Relaxed crystal structures

NdPtSn (P-62m), relaxed in r2SCAN:
{"group": "P-62m", "cell": {"a": 7.606, "c": 4.13}, "sites": [["Nd", "3f", 0.4099, 0, 0], ["Pt", "1a", 0, 0, 0], ["Pt", "2d", "1/3", "2/3", 0.5], ["Sn", "3g", 0.7473, 0, 0.5]]}

NdPtPb (P-62m), relaxed in r2SCAN:
{"group": "P-62m", "cell": {"a": 7.767, "c": 4.136}, "sites": [["Nd", "3f", 0.4069, 0, 0], ["Pt", "1a", 0, 0, 0], ["Pt", "2d", "1/3", "2/3", 0.5], ["Pb", "3g", 0.7424, 0, 0.5]]}

AcPtPb (P-62m), relaxed in r2SCAN:
{"group": "P-62m", "cell": {"a": 8.045, "c": 4.31}, "sites": [["Ac", "3f", 0.4137, 0, 0], ["Pt", "1a", 0, 0, 0], ["Pt", "2d", "1/3", "2/3", 0.5], ["Pb", "3g", 0.7542, 0, 0.5]]}

YPtSn (F-43m), relaxed in PBEsol:
{"group": "F-43m", "cell": {"a": 6.566}, "sites": [["Y", "4a", 0, 0, 0], ["Pt", "4c", 0.25, 0.25, 0.25], ["Sn", "4b", 0.5, 0.5, 0.5]]}

YPtPb (F-43m), relaxed in PBEsol:
{"group": "F-43m", "cell": {"a": 6.656}, "sites": [["Y", "4a", 0, 0, 0], ["Pt", "4c", 0.25, 0.25, 0.25], ["Pb", "4b", 0.5, 0.5, 0.5]]}

YPtPb (P-62m), relaxed in PBEsol:
{"group": "P-62m", "cell": {"a": 7.657, "c": 3.913}, "sites": [["Y", "3f", 0.4013, 0, 0], ["Pt", "1a", 0, 0, 0], ["Pt", "2d", "1/3", "2/3", 0.5], ["Pb", "3g", 0.7351, 0, 0.5]]}
